Relaxed structures from a DFT study of interstitial Ta at the Lomer edge dislocation in Si (Fd-3m)

They can include metastable forms and reference structures, such as a clean host or a free molecule. Learned potentials proposed many of the starting structures, and made any amorphous part.

The defect in the dipole's cell (Si560Ta, charge +2, net moment 2.6 μB), relaxed in r2SCAN:
561
Lattice="19.118 -19.3038 -1.9265 19.1181 19.3038 1.9234 0 0 15.3992" pbc="T T T"
Si 19.199 -17.251 -0.002
Si 21.215 -15.869 -0.003
Si 17.393 -15.84 -0.002
Si 15.895 -11.681 -0.002
Si 19.628 -11.741 -0.002
Si 23.463 -11.743 -0.005
Si 12.127 -11.557 -0.002
Si 25.445 -10.387 -0.004
Si 10.196 -10.291 -0.001
Si 14.052 -10.293 -0.002
Si 17.784 -10.319 -0.003
Si 21.552 -10.348 -0.004
Si 8.272 -6.472 0
Si 12.113 -6.472 -0.001
Si 15.824 -6.309 -0.003
Si 19.527 -6.194 -0.004
Si 23.392 -6.17 0.007
Si 27.379 -6.154 -0.041
Si 31.295 -6.058 0
Si 10.194 -5.237 -0.001
Si 6.489 -5.022 0
Si 13.898 -5.021 -0.002
Si 17.578 -4.812 -0.004
Si 21.393 -4.806 -0.007
Si 25.245 -4.695 -0.012
Si 33.347 -4.746 -0.009
Si 29.378 -4.558 -0.025
Si 9.001 -1.245 -0.001
Si 11.382 -1.245 -0.001
Si 5.412 -0.766 0
Si 14.97 -0.764 -0.003
Si 1.543 -0.711 -0.001
Si 18.84 -0.706 -0.005
Si 35.909 -0.668 -0.005
Si 22.7 -0.637 -0.028
Si 26.642 -0.552 -0.011
Si 31.976 -0.529 -0.021
Si 18.852 -18.593 1.924
Si 17.581 -14.485 1.923
Si 21.393 -14.5 1.923
Si 19.533 -13.107 1.923
Si 23.394 -13.142 1.922
Si 15.827 -12.994 1.923
Si 10.194 -9.011 1.923
Si 14.05 -9.01 1.923
Si 17.783 -8.984 1.922
Si 21.549 -8.959 1.922
Si 25.43 -8.963 1.922
Si 8.263 -7.746 1.925
Si 12.128 -7.746 1.924
Si 15.896 -7.621 1.923
Si 19.628 -7.56 1.922
Si 23.47 -7.577 1.922
Si 27.401 -7.609 1.922
Ta 27.294 -4.648 1.922
Si 10.192 -3.993 1.924
Si 6.583 -3.722 1.925
Si 13.8 -3.722 1.923
Si 17.38 -3.458 1.922
Si 21.198 -3.446 1.922
Si 33.49 -3.362 1.922
Si 25.042 -3.291 1.923
Si 29.408 -3.094 1.923
Si 8.504 -2.477 1.924
Si 11.88 -2.476 1.924
Si 4.987 -2.097 1.925
Si 15.396 -2.093 1.923
Si 19.19 -2.045 1.923
Si 22.978 -1.956 1.921
Si 35.583 -2.019 1.922
Si 27.066 -1.882 1.921
Si 31.648 -1.861 1.922
Si 7.939 1.893 1.924
Si 12.446 1.894 1.923
Si 3.938 2.019 1.925
Si 16.447 2.021 1.923
Si 20.301 2.062 1.922
Si 24.102 2.103 1.922
Si 34.524 2.104 1.922
Si 27.622 2.475 1.921
Si 31 2.475 1.922
Si 10.192 3.107 1.923
Si 6.043 3.34 1.924
Si 14.342 3.34 1.923
Si 18.286 3.441 1.924
Si 22.118 3.465 1.924
Si 25.704 3.724 1.922
Si 32.922 3.722 1.921
Si 29.312 3.99 1.922
Si 8.26 7.474 1.924
Si 12.141 7.468 1.919
Si 16.041 7.567 1.923
Si 19.88 7.562 1.924
Si 23.612 7.623 1.923
Si 27.38 7.748 1.922
Si 10.206 8.905 1.919
Si 14.061 8.927 1.921
Si 17.957 8.955 1.924
Si 21.724 8.985 1.924
Si 25.458 9.012 1.923
Si 23.681 12.994 1.924
Si 16.119 13.13 1.923
Si 19.979 13.107 1.924
Si 18.116 14.496 1.923
Si 21.929 14.488 1.924
Si 19.2 -17.251 3.849
Si 21.215 -15.869 3.848
Si 17.393 -15.839 3.849
Si 15.895 -11.681 3.848
Si 19.628 -11.741 3.848
Si 23.463 -11.743 3.85
Si 12.126 -11.557 3.847
Si 25.445 -10.387 3.849
Si 10.196 -10.291 3.849
Si 14.052 -10.294 3.848
Si 17.784 -10.319 3.847
Si 21.552 -10.348 3.848
Si 8.272 -6.472 3.849
Si 12.113 -6.472 3.849
Si 15.824 -6.309 3.848
Si 19.527 -6.194 3.847
Si 23.392 -6.17 3.838
Si 31.297 -6.058 3.844
Si 10.194 -5.237 3.85
Si 13.898 -5.021 3.849
Si 17.577 -4.812 3.848
Si 9.001 -1.244 3.849
Si 11.382 -1.245 3.85
Si 14.97 -0.764 3.848
Si 18.84 -0.706 3.85
Si 35.909 -0.668 3.849
Si 7.544 0.545 3.849
Si 12.838 0.545 3.849
Si 16.779 0.67 3.849
Si 34.11 0.775 3.85
Si 28.113 1.235 3.842
Si 30.499 1.243 3.846
Si 10.195 4.566 3.849
Si 6.169 4.736 3.849
Si 14.22 4.736 3.849
Si 18.109 4.809 3.849
Si 21.926 4.818 3.849
Si 25.609 5.024 3.847
Si 33.017 5.023 3.846
Si 29.312 5.237 3.845
Si 8.233 6.027 3.849
Si 12.158 6.027 3.849
Si 16.109 6.167 3.849
Si 19.975 6.196 3.849
Si 23.682 6.312 3.848
Si 27.394 6.474 3.847
Si 31.234 6.472 3.846
Si 10.24 10.337 3.849
Si 17.961 10.344 3.849
Si 21.725 10.32 3.849
Si 25.456 10.295 3.848
Si 14.071 10.358 3.849
Si 16.044 11.73 3.849
Si 19.881 11.741 3.849
Si 23.613 11.682 3.849
Si 12.149 11.804 3.849
Si 22.121 15.843 3.849
Si 18.3 15.864 3.849
Si 20.312 17.252 3.849
Si 27.38 -6.152 3.886
Si 6.49 -5.022 3.85
Si 21.393 -4.806 3.852
Si 25.243 -4.695 3.856
Si 33.348 -4.746 3.853
Si 29.381 -4.558 3.87
Si 5.412 -0.766 3.85
Si 1.543 -0.711 3.85
Si 22.7 -0.638 3.87
Si 26.643 -0.553 3.854
Si 31.975 -0.529 3.865
Si 3.604 0.667 3.85
Si 20.641 0.728 3.854
Si 24.523 0.777 3.851
Si 18.85 -18.594 5.774
Si 17.582 -14.485 5.774
Si 21.393 -14.5 5.774
Si 19.533 -13.107 5.773
Si 23.394 -13.142 5.775
Si 15.826 -12.994 5.772
Si 10.193 -9.012 5.773
Si 14.049 -9.011 5.773
Si 17.782 -8.984 5.772
Si 21.549 -8.954 5.77
Si 25.431 -8.948 5.77
Si 29.33 -8.94 5.771
Si 8.262 -7.746 5.775
Si 12.127 -7.746 5.774
Si 15.894 -7.622 5.773
Si 19.626 -7.56 5.773
Si 23.467 -7.565 5.772
Si 27.373 -7.518 5.834
Si 10.192 -3.993 5.774
Si 6.583 -3.722 5.775
Si 13.8 -3.721 5.773
Si 17.383 -3.457 5.772
Si 21.213 -3.432 5.774
Si 25.161 -3.309 5.78
Si 33.469 -3.343 5.775
Si 29.32 -3.083 5.775
Si 8.504 -2.477 5.774
Si 11.88 -2.476 5.774
Si 4.986 -2.098 5.775
Si 15.398 -2.095 5.773
Si 19.196 -2.049 5.773
Si 23.047 -2.006 5.781
Si 35.573 -2.021 5.773
Si 27.063 -1.886 5.777
Si 31.581 -1.888 5.781
Si 7.939 1.893 5.774
Si 12.446 1.894 5.774
Si 3.938 2.019 5.775
Si 16.446 2.021 5.775
Si 20.297 2.065 5.779
Si 24.101 2.105 5.776
Si 34.526 2.105 5.775
Si 27.621 2.473 5.768
Si 31 2.477 5.77
Si 10.192 3.107 5.775
Si 6.044 3.34 5.774
Si 14.341 3.34 5.775
Si 18.285 3.442 5.776
Si 22.116 3.465 5.776
Si 25.704 3.724 5.773
Si 32.922 3.722 5.77
Si 29.31 3.99 5.769
Si 8.26 7.474 5.774
Si 12.141 7.468 5.779
Si 16.04 7.567 5.775
Si 19.879 7.562 5.774
Si 23.612 7.623 5.773
Si 27.38 7.748 5.771
Si 10.206 8.905 5.778
Si 14.061 8.928 5.776
Si 17.957 8.955 5.775
Si 21.724 8.985 5.774
Si 25.458 9.011 5.773
Si 23.681 12.994 5.774
Si 16.12 13.13 5.775
Si 19.98 13.107 5.774
Si 18.116 14.496 5.775
Si 21.929 14.488 5.774
Si 19.2 -17.251 7.699
Si 21.215 -15.869 7.698
Si 17.393 -15.84 7.698
Si 15.894 -11.682 7.698
Si 19.629 -11.738 7.697
Si 23.466 -11.735 7.698
Si 12.125 -11.559 7.698
Si 25.448 -10.375 7.703
Si 10.196 -10.291 7.699
Si 14.051 -10.295 7.698
Si 17.783 -10.319 7.697
Si 21.552 -10.343 7.697
Si 8.271 -6.472 7.699
Si 12.113 -6.472 7.698
Si 15.823 -6.309 7.697
Si 19.528 -6.192 7.697
Si 23.394 -6.161 7.696
Si 27.349 -6.007 7.711
Si 31.28 -6.033 7.696
Si 10.193 -5.237 7.699
Si 6.489 -5.022 7.7
Si 13.897 -5.021 7.698
Si 17.577 -4.812 7.697
Si 21.392 -4.803 7.698
Si 25.279 -4.728 7.695
Si 33.342 -4.74 7.699
Si 29.322 -4.561 7.695
Si 9.001 -1.244 7.699
Si 11.382 -1.245 7.699
Si 5.411 -0.766 7.7
Si 14.971 -0.764 7.698
Si 1.542 -0.71 7.7
Si 18.844 -0.706 7.698
Si 22.713 -0.653 7.701
Si 35.907 -0.667 7.697
Si 26.663 -0.536 7.699
Si 31.971 -0.536 7.701
Si 7.544 0.544 7.699
Si 12.839 0.545 7.699
Si 3.604 0.667 7.7
Si 16.782 0.669 7.699
Si 20.653 0.72 7.7
Si 24.529 0.772 7.699
Si 34.103 0.771 7.698
Si 28.124 1.248 7.697
Si 30.506 1.246 7.697
Si 10.194 4.568 7.7
Si 6.169 4.737 7.699
Si 14.22 4.736 7.702
Si 18.107 4.811 7.7
Si 21.925 4.819 7.7
Si 25.609 5.025 7.697
Si 33.017 5.022 7.695
Si 29.312 5.236 7.694
Si 8.232 6.03 7.7
Si 12.159 6.026 7.703
Si 16.108 6.168 7.701
Si 19.975 6.197 7.7
Si 23.682 6.312 7.698
Si 27.394 6.474 7.696
Si 31.234 6.471 7.695
Si 17.959 10.345 7.699
Si 21.724 10.32 7.699
Si 25.456 10.294 7.698
Si 14.065 10.362 7.701
Si 16.042 11.731 7.701
Si 19.88 11.741 7.699
Si 23.613 11.682 7.699
Si 12.141 11.814 7.705
Si 22.12 15.844 7.699
Si 18.295 15.867 7.7
Si 20.31 17.251 7.699
Si 18.85 -18.594 9.623
Si 17.583 -14.484 9.622
Si 21.394 -14.498 9.622
Si 19.534 -13.105 9.622
Si 23.395 -13.138 9.622
Si 15.827 -12.994 9.623
Si 10.193 -9.012 9.623
Si 14.049 -9.011 9.622
Si 17.782 -8.983 9.622
Si 21.55 -8.952 9.622
Si 25.447 -8.93 9.622
Si 29.316 -8.923 9.622
Si 8.262 -7.746 9.624
Si 12.127 -7.746 9.623
Si 15.894 -7.622 9.622
Si 19.626 -7.56 9.622
Si 23.468 -7.565 9.622
Si 27.377 -7.48 9.622
Si 10.191 -3.993 9.624
Si 6.583 -3.722 9.625
Si 13.8 -3.721 9.623
Si 17.383 -3.456 9.621
Si 21.212 -3.43 9.621
Si 25.156 -3.326 9.621
Si 33.467 -3.341 9.622
Si 29.32 -3.096 9.622
Si 8.504 -2.477 9.624
Si 11.88 -2.477 9.624
Si 4.986 -2.098 9.625
Si 15.398 -2.095 9.623
Si 19.196 -2.049 9.622
Si 23.05 -2.009 9.621
Si 35.572 -2.02 9.622
Si 27.058 -1.888 9.621
Si 31.576 -1.889 9.622
Si 7.939 1.893 9.624
Si 12.446 1.894 9.624
Si 3.939 2.02 9.625
Si 16.448 2.02 9.624
Si 20.301 2.061 9.622
Si 24.103 2.103 9.622
Si 34.526 2.103 9.622
Si 27.625 2.481 9.621
Si 31.003 2.48 9.622
Si 10.192 3.107 9.624
Si 6.044 3.341 9.624
Si 14.343 3.339 9.626
Si 18.287 3.44 9.624
Si 22.118 3.463 9.624
Si 25.705 3.725 9.622
Si 32.925 3.723 9.621
Si 29.314 3.995 9.621
Si 8.258 7.479 9.624
Si 12.134 7.48 9.624
Si 16.038 7.569 9.625
Si 19.878 7.564 9.624
Si 23.612 7.624 9.622
Si 27.381 7.747 9.622
Si 10.195 8.921 9.629
Si 14.059 8.932 9.626
Si 17.955 8.956 9.625
Si 21.724 8.985 9.624
Si 25.458 9.011 9.623
Si 23.68 12.994 9.623
Si 16.115 13.135 9.624
Si 19.978 13.108 9.624
Si 18.114 14.497 9.624
Si 21.928 14.488 9.624
Si 19.199 -17.251 11.547
Si 21.215 -15.869 11.546
Si 17.394 -15.839 11.546
Si 15.895 -11.681 11.548
Si 19.629 -11.739 11.547
Si 23.466 -11.736 11.546
Si 12.126 -11.557 11.548
Si 25.448 -10.375 11.541
Si 10.196 -10.291 11.549
Si 14.052 -10.294 11.548
Si 17.784 -10.319 11.547
Si 21.552 -10.344 11.547
Si 8.271 -6.472 11.549
Si 12.113 -6.472 11.548
Si 15.823 -6.309 11.547
Si 19.528 -6.192 11.546
Si 23.394 -6.161 11.547
Si 27.349 -6.007 11.533
Si 31.279 -6.032 11.548
Si 10.193 -5.237 11.549
Si 6.489 -5.022 11.55
Si 13.897 -5.021 11.548
Si 17.577 -4.812 11.546
Si 21.392 -4.802 11.545
Si 25.279 -4.727 11.548
Si 33.342 -4.74 11.546
Si 29.322 -4.561 11.549
Si 9.001 -1.245 11.549
Si 11.382 -1.245 11.549
Si 5.411 -0.766 11.55
Si 14.971 -0.764 11.547
Si 1.542 -0.71 11.549
Si 18.844 -0.707 11.546
Si 22.712 -0.653 11.541
Si 35.907 -0.667 11.546
Si 26.663 -0.536 11.543
Si 31.97 -0.536 11.543
Si 7.544 0.544 11.549
Si 12.839 0.545 11.548
Si 3.604 0.667 11.549
Si 16.783 0.668 11.548
Si 20.653 0.719 11.545
Si 24.529 0.772 11.545
Si 34.103 0.77 11.545
Si 28.124 1.248 11.545
Si 30.505 1.246 11.546
Si 10.194 4.569 11.549
Si 6.169 4.739 11.548
Si 14.218 4.739 11.548
Si 18.107 4.81 11.547
Si 21.925 4.819 11.546
Si 25.609 5.025 11.547
Si 33.017 5.023 11.547
Si 29.312 5.236 11.549
Si 8.232 6.032 11.549
Si 12.154 6.032 11.548
Si 16.108 6.167 11.548
Si 19.974 6.197 11.548
Si 23.682 6.312 11.548
Si 27.394 6.474 11.547
Si 31.234 6.471 11.547
Si 17.957 10.347 11.549
Si 21.724 10.32 11.548
Si 25.455 10.294 11.547
Si 14.06 10.37 11.549
Si 16.039 11.733 11.549
Si 19.879 11.742 11.549
Si 23.612 11.682 11.548
Si 12.133 11.823 11.549
Si 22.119 15.844 11.549
Si 18.294 15.867 11.549
Si 20.309 17.251 11.548
Si 27.373 -7.519 13.408
Si 18.851 -18.593 13.472
Si 17.581 -14.485 13.472
Si 21.393 -14.5 13.471
Si 19.533 -13.107 13.471
Si 23.394 -13.142 13.469
Si 15.827 -12.994 13.472
Si 10.193 -9.011 13.473
Si 14.05 -9.01 13.472
Si 17.782 -8.984 13.472
Si 21.549 -8.954 13.473
Si 25.431 -8.948 13.473
Si 29.331 -8.941 13.473
Si 8.262 -7.746 13.474
Si 12.128 -7.746 13.473
Si 15.895 -7.621 13.472
Si 19.626 -7.56 13.47
Si 23.467 -7.564 13.471
Si 10.192 -3.993 13.474
Si 6.583 -3.722 13.474
Si 13.8 -3.721 13.472
Si 17.383 -3.457 13.47
Si 21.213 -3.432 13.469
Si 25.16 -3.308 13.463
Si 33.469 -3.343 13.469
Si 29.319 -3.083 13.469
Si 8.504 -2.477 13.474
Si 11.88 -2.477 13.474
Si 4.986 -2.098 13.475
Si 15.398 -2.095 13.472
Si 19.196 -2.05 13.472
Si 23.047 -2.006 13.461
Si 35.573 -2.021 13.47
Si 27.063 -1.886 13.466
Si 31.581 -1.888 13.463
Si 7.938 1.893 13.473
Si 12.445 1.894 13.473
Si 3.938 2.02 13.474
Si 16.446 2.021 13.471
Si 20.298 2.065 13.465
Si 24.101 2.105 13.467
Si 34.526 2.105 13.467
Si 27.621 2.473 13.473
Si 31 2.477 13.473
Si 10.191 3.108 13.473
Si 6.044 3.341 13.473
Si 14.342 3.339 13.472
Si 18.285 3.442 13.471
Si 22.116 3.465 13.471
Si 25.704 3.725 13.471
Si 32.922 3.722 13.472
Si 29.31 3.99 13.474
Si 8.258 7.479 13.473
Si 12.135 7.479 13.473
Si 16.039 7.569 13.472
Si 19.879 7.563 13.473
Si 23.612 7.624 13.472
Si 27.38 7.748 13.472
Si 10.195 8.921 13.468
Si 14.059 8.932 13.471
Si 17.956 8.956 13.473
Si 21.724 8.985 13.473
Si 25.458 9.011 13.473
Si 23.68 12.994 13.473
Si 16.114 13.135 13.473
Si 19.978 13.108 13.473
Si 18.114 14.497 13.473
Si 21.928 14.488 13.473
Si 7.544 0.545 15.398
Si 12.838 0.545 15.398
Si 3.604 0.667 15.399
Si 16.78 0.67 15.397
Si 20.641 0.728 15.391
Si 24.522 0.777 15.393
Si 34.11 0.775 15.393
Si 28.113 1.235 15.4
Si 30.499 1.243 15.398
Si 10.195 4.567 15.397
Si 6.169 4.737 15.398
Si 14.221 4.735 15.396
Si 18.109 4.809 15.397
Si 21.926 4.818 15.396
Si 25.609 5.024 15.396
Si 33.017 5.023 15.396
Si 29.312 5.237 15.397
Si 8.232 6.03 15.397
Si 12.159 6.026 15.394
Si 16.109 6.167 15.397
Si 19.975 6.196 15.398
Si 23.683 6.312 15.397
Si 27.394 6.474 15.397
Si 31.234 6.472 15.396
Si 17.959 10.345 15.398
Si 21.724 10.32 15.398
Si 25.455 10.295 15.397
Si 14.065 10.363 15.396
Si 16.041 11.731 15.396
Si 19.88 11.741 15.398
Si 23.612 11.682 15.398
Si 12.141 11.814 15.393
Si 22.12 15.844 15.398
Si 18.295 15.867 15.398
Si 20.31 17.251 15.398
